Relaxed structures: P-3m1 SiTe2(0001) on Fm-3m Ag(111)

4 cells of SiTe2(0001) on 7 of Ag(111), with [2-1-10] along [2-31]; the film is strained by +0.9% and +0.9% in the plane and −0.7% along its normal. The learned potential PET-MAD placed the film on the substrate, for up to three pairs of terminations. DFT then relaxed up to 6 Å on each side of the interface, with the rest of the substrate held and the rest of the film rigid, and the same atoms of each slab alone.

The interface (35 Ag, 8 Si and 16 Te atoms), relaxed in r2SCAN+rVV10:
59
Lattice="-1.4434 7.5003 0 -5.7737 -5.0002 0 0 0 35.84" pbc="T T F"
Ag -5.772 -3.334 7.092
Ag -4.329 -0.834 7.092
Ag -1.442 -0.834 7.092
Ag -5.772 1.666 7.092
Ag -2.886 1.666 7.092
Ag -4.329 4.166 7.092
Ag -1.442 4.166 7.092
Ag -4.329 -2.504 9.451
Ag -5.773 -0.004 9.451
Ag -2.886 -0.004 9.451
Ag -4.329 2.496 9.451
Ag -1.442 2.496 9.451
Ag -2.886 4.996 9.451
Ag -1.442 7.497 9.451
Ag -5.774 -1.667 11.801
Ag -2.887 -1.667 11.801
Ag -4.33 0.833 11.801
Ag -1.443 0.833 11.801
Ag -5.774 3.333 11.801
Ag -2.887 3.333 11.801
Ag -1.443 5.834 11.801
Ag -4.315 -0.85 14.145
Ag -5.765 1.68 14.137
Ag -1.462 4.165 14.138
Ag -5.78 -3.318 14.157
Ag -1.429 -0.827 14.153
Ag -2.889 1.65 14.156
Ag -4.331 4.166 14.155
Ag -5.774 -0.005 16.388
Ag -4.325 -2.494 16.526
Ag -2.896 0.009 16.504
Ag -4.341 2.497 16.495
Ag -1.428 2.496 16.494
Ag -2.879 4.984 16.49
Ag -1.449 7.478 16.48
Te -5.088 -3.84 19.006
Te -2.185 -1.359 18.998
Te -2.93 2.363 19.002
Te -5.815 -0.113 19.102
Si -4.355 4.053 20.65
Si -3.655 0.298 20.688
Si -0.758 2.804 20.694
Si -1.475 6.55 20.691
Te -4.366 -1.808 22.205
Te -1.485 0.715 22.221
Te -5.066 1.978 22.203
Te -2.214 4.48 22.215
Te -5.088 -3.875 25.708
Te -2.202 -1.375 25.708
Te -5.81 -0.125 25.708
Te -2.923 2.375 25.708
Si -3.644 0.29 27.326
Si -0.757 2.79 27.326
Si -4.366 4.04 27.326
Si -1.479 6.54 27.326
Te -4.365 -1.795 28.923
Te -1.478 0.705 28.923
Te -5.087 1.955 28.923
Te -2.2 4.455 28.923

The strained slab of P-3m1 SiTe2(0001) alone (8 Si and 16 Te atoms), relaxed in r2SCAN+rVV10:
24
Lattice="-1.4434 7.5003 0 -5.7737 -5.0002 0 0 0 23.04" pbc="T T F"
Te -5.094 -3.891 6.556
Te -2.206 -1.39 6.555
Te -5.813 -0.14 6.556
Te -2.926 2.359 6.556
Si -3.643 0.29 8.153
Si -0.756 2.79 8.153
Si -4.366 4.039 8.152
Si -1.48 6.539 8.152
Te -4.362 -1.784 9.752
Te -1.474 0.714 9.751
Te -5.086 1.964 9.75
Te -2.197 4.466 9.751
Te -5.092 -3.895 13.142
Te -2.205 -1.395 13.142
Te -5.813 -0.145 13.142
Te -2.926 2.355 13.142
Si -3.647 0.27 14.76
Si -0.761 2.77 14.76
Si -4.369 4.02 14.76
Si -1.482 6.52 14.76
Te -4.368 -1.815 16.357
Te -1.481 0.685 16.357
Te -5.09 1.935 16.357
Te -2.203 4.435 16.357
